Relaxed surfaces of Pt3Ge (I4/mcm)

Miller indices refer to the conventional cell with roughly a = 5.5 Å, c = 8.0 Å. A slab's termination, or an adsorbate's site, needn't be the most stable one. Unless it was free, the lattice is the bulk crystal's, which may come from another functional.

A (101) slab (4 Ge and 12 Pt atoms), relaxed in RPBE with the first 8 atoms held:
16
Lattice="5.6104 0 0 -2.8052 4.9244 0 0 0 21.6545" pbc="T T F"
Pt 4.523 0.978 9.416
Ge 0 3.261 9.674
Pt 2.805 3.261 9.674
Pt 1.718 0.62 9.933
Pt 1.088 4.305 11.721
Pt 0 1.663 11.98
Ge 2.805 1.663 11.98
Pt -1.718 3.946 12.239
Pt 3.8 2.629 7.203
Ge 2.594 4.781 7.202
Pt 0.073 4.735 7.451
Pt 1.02 2.056 7.592
Pt 1.785 2.868 14.062
Pt 2.732 0.189 14.204
Ge 0.211 0.143 14.452
Pt -0.994 2.296 14.451

A (101) slab (4 Ge and 12 Pt atoms), relaxed in RPBE with the first 8 atoms held:
16
Lattice="5.6104 0 0 -2.8052 4.9244 0 0 0 21.6545" pbc="T T F"
Pt 3.8 2.629 5.953
Ge 2.594 4.781 5.952
Pt 0.073 4.735 6.201
Pt 1.02 2.056 6.342
Pt 4.523 0.978 8.166
Ge 0 3.261 8.424
Pt 2.805 3.261 8.424
Pt 1.718 0.62 8.683
Pt 1.089 4.385 10.443
Pt 0.052 1.717 10.676
Ge 2.675 1.675 10.85
Pt -1.777 3.911 10.971
Pt 1.68 2.902 12.877
Pt 2.646 0.178 12.969
Ge 0.139 0.131 13.203
Pt -1.076 2.268 13.161

A (101) slab with H added as an adsorbate (12 Ge, 1 H and 36 Pt atoms), relaxed in RPBE with the first 24 atoms held:
49
Lattice="-8.4155 4.9244 0 -8.4155 -4.9244 0 0 0 21.6545" pbc="T T F"
Pt -10.226 -2.296 5.953
Pt -4.616 -2.296 5.953
Ge -11.432 -0.143 5.952
Ge -5.822 -0.143 5.952
Pt -7.421 2.629 5.953
Ge -8.627 4.781 5.952
Pt -13.953 -0.189 6.201
Pt -8.342 -0.189 6.201
Pt -2.732 -0.189 6.201
Pt -7.395 -2.868 6.342
Pt -10.2 2.056 6.342
Pt -4.59 2.056 6.342
Pt -9.503 -3.946 8.166
Pt -12.308 0.978 8.166
Pt -6.698 0.978 8.166
Pt -11.221 -1.663 8.424
Ge -8.416 -1.663 8.424
Pt -5.61 -1.663 8.424
Ge -11.221 3.261 8.424
Pt -8.416 3.261 8.424
Ge -5.61 3.261 8.424
Pt -15.113 0.62 8.683
Pt -9.503 0.62 8.683
Pt -3.893 0.62 8.683
Pt -1.719 -0.539 10.442
Pt -7.32 -0.55 10.455
Pt -12.95 -0.532 10.452
Pt -8.351 -3.202 10.683
Pt -11.176 1.718 10.672
Pt -5.565 1.711 10.69
Ge -5.747 -3.236 10.844
Ge -8.548 1.682 10.833
Ge -2.935 1.686 10.835
Pt -10.194 -1.003 10.961
Pt -4.573 -1.019 10.968
Pt -7.394 3.924 10.97
Pt -12.369 -2.027 12.871
Pt -6.728 -1.971 12.924
Pt -9.579 2.855 12.881
Pt -14.252 0.174 13.006
Pt -8.564 0.177 12.963
Pt -2.956 0.18 12.961
Ge -8.373 -4.821 13.181
Pt -9.507 -2.639 13.158
Ge -11.067 0.093 13.199
Ge -5.462 0.208 13.169
Pt -12.28 2.238 13.205
Pt -6.726 2.313 13.163
H -5.575 -3.137 13.924

A (101) slab with H added as an adsorbate (12 Ge, 1 H and 36 Pt atoms), relaxed in RPBE with the first 24 atoms held:
49
Lattice="-8.4155 4.9244 0 -8.4155 -4.9244 0 0 0 21.6545" pbc="T T F"
Pt -10.226 -2.296 5.953
Pt -4.616 -2.296 5.953
Ge -11.432 -0.143 5.952
Ge -5.822 -0.143 5.952
Pt -7.421 2.629 5.953
Ge -8.627 4.781 5.952
Pt -13.953 -0.189 6.201
Pt -8.342 -0.189 6.201
Pt -2.732 -0.189 6.201
Pt -7.395 -2.868 6.342
Pt -10.2 2.056 6.342
Pt -4.59 2.056 6.342
Pt -9.503 -3.946 8.166
Pt -12.308 0.978 8.166
Pt -6.698 0.978 8.166
Pt -11.221 -1.663 8.424
Ge -8.416 -1.663 8.424
Pt -5.61 -1.663 8.424
Ge -11.221 3.261 8.424
Pt -8.416 3.261 8.424
Ge -5.61 3.261 8.424
Pt -15.113 0.62 8.683
Pt -9.503 0.62 8.683
Pt -3.893 0.62 8.683
Pt -12.966 -0.545 10.442
Pt -7.35 -0.538 10.449
Pt -1.719 -0.534 10.446
Pt -8.38 -3.218 10.684
Pt -11.174 1.721 10.674
Pt -5.595 1.695 10.716
Ge -2.962 1.679 10.84
Ge -5.772 -3.254 10.863
Pt -4.598 -1.032 10.947
Ge -8.562 1.677 10.864
Pt -10.219 -1.011 10.972
Pt -7.391 3.887 10.974
Pt -12.411 -2.037 12.867
Pt -6.785 -2.006 12.882
Pt -9.605 2.917 12.884
Pt -14.233 0.185 12.975
Pt -8.65 0.173 12.971
Pt -3.006 0.173 12.953
Pt -12.358 2.263 13.149
Ge -8.323 -4.785 13.18
Pt -9.545 -2.652 13.156
Ge -11.159 0.117 13.199
Ge -5.503 0.142 13.159
Pt -6.765 2.267 13.263
H -7.075 2.116 14.796

A (101) slab with H added as an adsorbate (12 Ge, 1 H and 36 Pt atoms), relaxed in RPBE with the first 24 atoms held:
49
Lattice="-8.4155 4.9244 0 -8.4155 -4.9244 0 0 0 21.6545" pbc="T T F"
Pt -10.226 -2.296 5.953
Pt -4.616 -2.296 5.953
Ge -11.432 -0.143 5.952
Ge -5.822 -0.143 5.952
Pt -7.421 2.629 5.953
Ge -8.627 4.781 5.952
Pt -13.953 -0.189 6.201
Pt -8.342 -0.189 6.201
Pt -2.732 -0.189 6.201
Pt -7.395 -2.868 6.342
Pt -10.2 2.056 6.342
Pt -4.59 2.056 6.342
Pt -9.503 -3.946 8.166
Pt -12.308 0.978 8.166
Pt -6.698 0.978 8.166
Pt -11.221 -1.663 8.424
Ge -8.416 -1.663 8.424
Pt -5.61 -1.663 8.424
Ge -11.221 3.261 8.424
Pt -8.416 3.261 8.424
Ge -5.61 3.261 8.424
Pt -15.113 0.62 8.683
Pt -9.503 0.62 8.683
Pt -3.893 0.62 8.683
Pt -12.939 -0.539 10.436
Pt -7.337 -0.533 10.431
Pt -1.72 -0.545 10.438
Pt -8.365 -3.189 10.677
Pt -11.183 1.714 10.686
Pt -5.555 1.715 10.695
Ge -5.769 -3.248 10.843
Ge -8.544 1.699 10.815
Ge -2.927 1.678 10.819
Pt -10.187 -1.02 10.999
Pt -4.614 -1.017 10.999
Pt -7.387 3.935 10.963
Pt -12.305 -1.989 12.851
Pt -6.635 -1.859 12.921
Pt -9.552 2.87 12.879
Pt -14.167 0.226 12.951
Pt -2.894 0.207 12.959
Pt -8.548 0.252 12.952
Ge -16.673 0.032 13.227
Ge -11.052 0.171 13.21
Ge -5.372 0.296 13.236
Pt -12.277 2.297 13.179
Pt -6.677 2.367 13.182
Pt -9.408 -2.697 13.251
H -7.895 -2.207 14.046

A (101) slab with O added as an adsorbate (12 Ge, 1 O and 36 Pt atoms), relaxed in RPBE with the first 24 atoms held:
49
Lattice="-8.4155 4.9244 0 -8.4155 -4.9244 0 0 0 21.6545" pbc="T T F"
Pt -10.226 -2.296 5.953
Pt -4.616 -2.296 5.953
Ge -11.432 -0.143 5.952
Ge -5.822 -0.143 5.952
Pt -7.421 2.629 5.953
Ge -8.627 4.781 5.952
Pt -13.953 -0.189 6.201
Pt -8.342 -0.189 6.201
Pt -2.732 -0.189 6.201
Pt -7.395 -2.868 6.342
Pt -10.2 2.056 6.342
Pt -4.59 2.056 6.342
Pt -9.503 -3.946 8.166
Pt -12.308 0.978 8.166
Pt -6.698 0.978 8.166
Pt -11.221 -1.663 8.424
Ge -8.416 -1.663 8.424
Pt -5.61 -1.663 8.424
Ge -11.221 3.261 8.424
Pt -8.416 3.261 8.424
Ge -5.61 3.261 8.424
Pt -15.113 0.62 8.683
Pt -9.503 0.62 8.683
Pt -3.893 0.62 8.683
Pt -7.312 -0.592 10.427
Pt -12.964 -0.516 10.436
Pt -1.703 -0.531 10.447
Pt -11.197 1.724 10.631
Pt -8.378 -3.224 10.707
Pt -5.579 1.725 10.666
Ge -8.438 1.653 10.763
Ge -5.761 -3.217 10.853
Ge -2.903 1.651 10.852
Pt -10.206 -1.001 10.954
Pt -4.562 -0.945 11.019
Pt -7.405 3.934 11
Pt -12.387 -2.042 12.795
Pt -9.606 2.69 12.757
Pt -6.716 -2.054 12.91
Pt -8.532 0.122 12.946
Pt -2.911 0.029 13.008
Pt -14.217 0.172 12.992
Pt -12.323 2.179 13.133
Pt -9.484 -2.457 13.153
Ge -11.053 0.051 13.215
Pt -6.683 2.205 13.176
Ge -5.424 0.076 13.285
Ge -8.107 4.469 13.576
O -9.453 -4.246 14.199

A (101) slab with O added as an adsorbate (12 Ge, 1 O and 36 Pt atoms), relaxed in RPBE with the first 24 atoms held:
49
Lattice="-8.4155 4.9244 0 -8.4155 -4.9244 0 0 0 21.6545" pbc="T T F"
Pt -10.226 -2.296 5.953
Pt -4.616 -2.296 5.953
Ge -11.432 -0.143 5.952
Ge -5.822 -0.143 5.952
Pt -7.421 2.629 5.953
Ge -8.627 4.781 5.952
Pt -13.953 -0.189 6.201
Pt -8.342 -0.189 6.201
Pt -2.732 -0.189 6.201
Pt -7.395 -2.868 6.342
Pt -10.2 2.056 6.342
Pt -4.59 2.056 6.342
Pt -9.503 -3.946 8.166
Pt -12.308 0.978 8.166
Pt -6.698 0.978 8.166
Pt -11.221 -1.663 8.424
Ge -8.416 -1.663 8.424
Pt -5.61 -1.663 8.424
Ge -11.221 3.261 8.424
Pt -8.416 3.261 8.424
Ge -5.61 3.261 8.424
Pt -15.113 0.62 8.683
Pt -9.503 0.62 8.683
Pt -3.893 0.62 8.683
Pt -12.927 -0.583 10.416
Pt -1.712 -0.552 10.425
Pt -7.313 -0.55 10.441
Pt -8.373 -3.179 10.642
Pt -11.126 1.682 10.737
Pt -5.579 1.685 10.743
Ge -5.74 -3.274 10.815
Ge -8.45 1.709 10.779
Ge -2.915 1.66 10.83
Pt -4.574 -1.05 10.947
Pt -10.181 -1.023 10.98
Pt -7.423 4.002 11.047
Pt -9.596 2.748 12.805
Pt -12.274 -2.024 12.864
Pt -6.67 -2.044 12.873
Pt -8.513 0.102 12.944
Pt -14.025 0.193 12.938
Pt -2.959 0.163 12.936
Pt -9.433 -2.75 13.156
Ge -11.032 0.163 13.193
Ge -5.471 0.173 13.163
Pt -12.289 2.309 13.186
Pt -6.633 2.357 13.198
Ge -16.466 0.181 13.392
O -8.23 3.485 14.33

A (101) slab (12 Ge and 36 Pt atoms), relaxed in RPBE with the first 24 atoms held:
48
Lattice="-8.4155 4.9244 0 -8.4155 -4.9244 0 0 0 21.6545" pbc="T T F"
Pt -10.226 -2.296 5.953
Pt -4.616 -2.296 5.953
Ge -11.432 -0.143 5.952
Ge -5.822 -0.143 5.952
Pt -7.421 2.629 5.953
Ge -8.627 4.781 5.952
Pt -13.953 -0.189 6.201
Pt -8.342 -0.189 6.201
Pt -2.732 -0.189 6.201
Pt -7.395 -2.868 6.342
Pt -10.2 2.056 6.342
Pt -4.59 2.056 6.342
Pt -9.503 -3.946 8.166
Pt -12.308 0.978 8.166
Pt -6.698 0.978 8.166
Pt -11.221 -1.663 8.424
Ge -8.416 -1.663 8.424
Pt -5.61 -1.663 8.424
Ge -11.221 3.261 8.424
Pt -8.416 3.261 8.424
Ge -5.61 3.261 8.424
Pt -15.113 0.62 8.683
Pt -9.503 0.62 8.683
Pt -3.893 0.62 8.683
Pt -12.937 -0.539 10.44
Pt -7.324 -0.542 10.441
Pt -1.714 -0.54 10.444
Pt -8.363 -3.207 10.678
Pt -11.169 1.717 10.679
Pt -5.559 1.718 10.671
Ge -5.742 -3.241 10.841
Ge -8.542 1.681 10.842
Ge -2.931 1.682 10.84
Pt -10.193 -1.009 10.976
Pt -4.584 -1.006 10.973
Pt -7.387 3.917 10.973
Pt -12.333 -2.01 12.868
Pt -6.72 -2.012 12.878
Pt -9.537 2.901 12.876
Pt -14.177 0.184 12.961
Pt -8.558 0.179 12.962
Pt -2.948 0.191 12.962
Ge -8.267 -4.799 13.204
Pt -9.469 -2.653 13.164
Ge -11.062 0.143 13.205
Ge -5.452 0.138 13.209
Pt -12.288 2.274 13.161
Pt -6.67 2.271 13.158
